Relaxed structures: Fm-3m Pb(110) on Ama2 Sr2GeSe4(100)

9 cells of Pb(110) on 4 of Sr2GeSe4(100), with [1-1-4] along [010]; the film is strained by +0.3% and −0.1% in the plane and +0.0% along its normal. The learned potential PET-MAD placed the film on the substrate, for up to three pairs of terminations. DFT then relaxed up to 6 Å on each side of the interface, with the rest of the substrate held and the rest of the film rigid, and the same atoms of each slab alone.

The interface (Ge16Pb63Se64Sr32), relaxed in r2SCAN+rVV10:
175
Lattice="-8.6325 6.0814 0 -8.5684 -12.1628 0 0 0 46.08" pbc="T T F"
Sr -17.082 -6.142 7.073
Sr -12.797 -0.061 7.073
Se -7.111 -5.312 7.311
Se -2.827 0.769 7.311
Se -14.054 -5.633 7.389
Se -9.77 0.449 7.389
Se -10.71 -4.579 8.867
Se -6.426 1.502 8.867
Se -11.054 -7.908 9.092
Ge -13.03 -4.392 9.126
Se -6.77 -1.826 9.092
Ge -8.746 1.689 9.126
Ge -10.717 -10.21 9.242
Ge -6.433 -4.129 9.242
Se -13.426 -2.031 9.206
Se -9.142 4.05 9.206
Se -8.343 -10.431 9.319
Se -4.059 -4.35 9.319
Sr -7.931 -7.473 9.375
Sr -3.647 -1.392 9.375
Sr -14.079 -7.893 9.6
Sr -9.794 -1.811 9.6
Se -13.739 -5.263 11.215
Se -7.335 -5.116 11.215
Se -9.455 0.818 11.215
Se -3.051 0.965 11.215
Sr -10.711 -5.968 11.686
Sr -6.426 0.113 11.686
Sr -12.919 -0.017 11.765
Sr -8.635 6.064 11.765
Se -8.92 -8.667 12.391
Se -11.094 -2.586 12.391
Se -4.636 -2.586 12.391
Se -6.81 3.495 12.391
Sr -11.002 -9.951 14.339
Ge -14.675 -7.524 14.339
Ge -8.217 -7.524 14.339
Se -12.347 -7.08 14.339
Se -5.889 -7.08 14.339
Se -15.742 -5.398 14.339
Se -9.284 -5.398 14.339
Sr -13.177 -3.87 14.339
Sr -6.718 -3.869 14.339
Ge -10.391 -1.443 14.339
Ge -3.933 -1.443 14.339
Se -8.063 -0.999 14.339
Se -1.604 -0.999 14.339
Se -11.458 0.684 14.339
Se -5 0.684 14.339
Sr -8.893 2.212 14.339
Se -8.92 -8.667 16.287
Se -11.094 -2.586 16.287
Se -4.636 -2.586 16.287
Se -6.81 3.495 16.287
Sr -8.567 -12.161 16.912
Sr -10.741 -6.08 16.912
Sr -4.283 -6.08 16.912
Sr -6.457 0.002 16.912
Se -13.791 -5.236 17.538
Se -7.333 -5.236 17.538
Se -9.507 0.846 17.538
Se -3.049 0.846 17.538
Se -8.415 -10.559 19.486
Ge -10.777 -10.27 19.486
Se -11.143 -7.928 19.486
Sr -14.299 -7.629 19.486
Sr -7.84 -7.629 19.486
Se -10.59 -4.478 19.486
Se -4.131 -4.478 19.486
Ge -12.951 -4.189 19.486
Ge -6.493 -4.189 19.486
Se -13.317 -1.847 19.486
Se -6.859 -1.847 19.486
Sr -10.014 -1.548 19.486
Sr -3.556 -1.548 19.486
Se -6.306 1.604 19.486
Ge -8.667 1.893 19.486
Se -9.033 4.235 19.486
Se -13.791 -5.236 21.434
Se -7.333 -5.236 21.434
Se -9.507 0.846 21.434
Se -3.049 0.846 21.434
Sr -6.443 -0.013 22.046
Sr -10.705 -6.064 22.098
Sr -17.13 -6.013 22.146
Sr -12.872 0.037 22.096
Se -4.556 -2.596 22.526
Se -8.838 -8.627 22.629
Se -11.121 -2.56 22.588
Se -6.804 3.557 22.555
Sr -13.448 -3.823 24.253
Sr -9.036 2.243 24.28
Sr -6.702 -3.919 24.352
Sr -10.865 -10.002 24.53
Ge -3.875 -1.452 24.49
Se -4.911 0.694 24.543
Ge -14.73 -7.601 24.61
Ge -8.21 -7.47 24.629
Se -12.398 -7.131 24.608
Ge -10.496 -1.566 24.645
Se -8.15 -1.091 24.631
Se -5.9 -7.009 24.724
Se -9.295 -5.344 24.713
Se -1.589 -1.004 24.733
Se -11.501 0.576 24.812
Se -15.81 -5.544 24.991
Se -6.856 3.062 26.337
Se -11.387 -2.895 26.437
Se -4.798 -2.615 26.367
Se -9.023 -8.597 26.545
Sr -6.407 -0.053 26.976
Sr -10.921 -6.142 27.131
Pb -11.759 1.33 27.807
Pb -13.655 -1.456 28.314
Pb -9.182 -1.993 28.643
Pb -15.183 -4.464 28.65
Pb -3.471 -0.32 28.84
Pb -7.656 4.481 28.801
Pb -11.454 -9.306 28.936
Pb -8.728 1.265 29.016
Pb -5.902 -4.632 29.549
Pb -8.913 -4.942 29.649
Pb -8.431 -8.158 30.095
Pb -13.377 -6.848 30.262
Pb -12.219 -3.692 30.25
Pb -9.357 -11.427 30.443
Pb -1.921 -2.63 30.418
Pb -6.346 -1.389 30.402
Pb -5.734 2.03 30.379
Pb -11.315 -0.448 30.526
Pb -5.683 -7.06 31.983
Pb -15.017 -4.353 32.049
Pb -9.312 -2.668 31.988
Pb -11.269 -9.177 32.155
Pb -3.714 -0.369 32.209
Pb -8.435 0.835 32.194
Pb -7.574 4.294 32.198
Pb -10.415 -5.951 32.271
Pb -4.615 -3.742 32.285
Pb -8.453 -8.238 33.928
Pb -13.241 -6.887 33.928
Pb -7.508 -4.86 33.928
Pb -12.296 -3.508 33.928
Pb -6.563 -1.481 33.928
Pb -11.351 -0.13 33.928
Pb -0.829 0.546 33.928
Pb -5.618 1.897 33.928
Pb -10.406 3.249 33.928
Pb -11.32 -9.254 35.659
Pb -5.587 -7.227 35.659
Pb -10.375 -5.875 35.659
Pb -15.164 -4.524 35.659
Pb -4.642 -3.848 35.659
Pb -9.431 -2.497 35.659
Pb -3.697 -0.47 35.659
Pb -8.486 0.882 35.659
Pb -7.541 4.26 35.659
Pb -8.448 -8.232 37.489
Pb -13.236 -6.881 37.489
Pb -7.503 -4.854 37.489
Pb -12.292 -3.502 37.489
Pb -6.558 -1.475 37.489
Pb -11.347 -0.124 37.489
Pb -0.824 0.552 37.489
Pb -5.613 1.903 37.489
Pb -10.402 3.255 37.489
Pb -11.316 -9.243 38.965
Pb -5.582 -7.216 38.965
Pb -10.371 -5.864 38.965
Pb -15.16 -4.513 38.965
Pb -4.637 -3.837 38.965
Pb -9.426 -2.486 38.965
Pb -3.692 -0.458 38.965
Pb -8.481 0.893 38.965
Pb -7.536 4.271 38.965

The strained slab of Fm-3m Pb(110) alone (Pb63), relaxed in r2SCAN+rVV10:
63
Lattice="-8.6325 6.0814 0 -8.5684 -12.1628 0 0 0 24" pbc="T T F"
Pb -11.296 -9.23 7.011
Pb -5.562 -7.203 7.011
Pb -10.351 -5.852 7.011
Pb -15.139 -4.5 7.011
Pb -4.617 -3.825 7.011
Pb -9.406 -2.473 7.011
Pb -3.672 -0.446 7.011
Pb -8.461 0.905 7.011
Pb -7.516 4.284 7.011
Pb -8.429 -8.219 8.421
Pb -13.217 -6.868 8.421
Pb -7.484 -4.841 8.421
Pb -12.272 -3.489 8.421
Pb -6.539 -1.462 8.421
Pb -11.328 -0.111 8.421
Pb -0.805 0.565 8.421
Pb -5.594 1.916 8.421
Pb -10.383 3.268 8.421
Pb -11.296 -9.234 10.254
Pb -5.563 -7.207 10.254
Pb -10.351 -5.855 10.254
Pb -15.14 -4.504 10.254
Pb -4.618 -3.828 10.254
Pb -9.406 -2.477 10.254
Pb -3.673 -0.45 10.254
Pb -8.462 0.902 10.254
Pb -7.517 4.28 10.254
Pb -8.43 -8.222 12.018
Pb -13.219 -6.871 12.018
Pb -7.485 -4.844 12.018
Pb -12.274 -3.492 12.018
Pb -6.54 -1.465 12.018
Pb -11.329 -0.114 12.018
Pb -0.807 0.562 12.018
Pb -5.595 1.913 12.018
Pb -10.384 3.265 12.018
Pb -11.298 -9.238 13.748
Pb -5.564 -7.21 13.748
Pb -10.353 -5.859 13.748
Pb -15.142 -4.508 13.748
Pb -4.62 -3.832 13.748
Pb -9.408 -2.48 13.748
Pb -3.675 -0.453 13.748
Pb -8.463 0.898 13.748
Pb -7.518 4.276 13.748
Pb -9.37 -11.595 15.579
Pb -8.425 -8.216 15.579
Pb -13.214 -6.865 15.579
Pb -7.481 -4.838 15.579
Pb -12.269 -3.486 15.579
Pb -6.536 -1.459 15.579
Pb -11.324 -0.108 15.579
Pb -5.591 1.919 15.579
Pb -10.379 3.271 15.579
Pb -11.293 -9.227 17.054
Pb -5.56 -7.199 17.054
Pb -10.349 -5.848 17.054
Pb -15.137 -4.497 17.054
Pb -4.615 -3.821 17.054
Pb -9.404 -2.47 17.054
Pb -3.67 -0.442 17.054
Pb -8.459 0.909 17.054
Pb -7.514 4.288 17.054
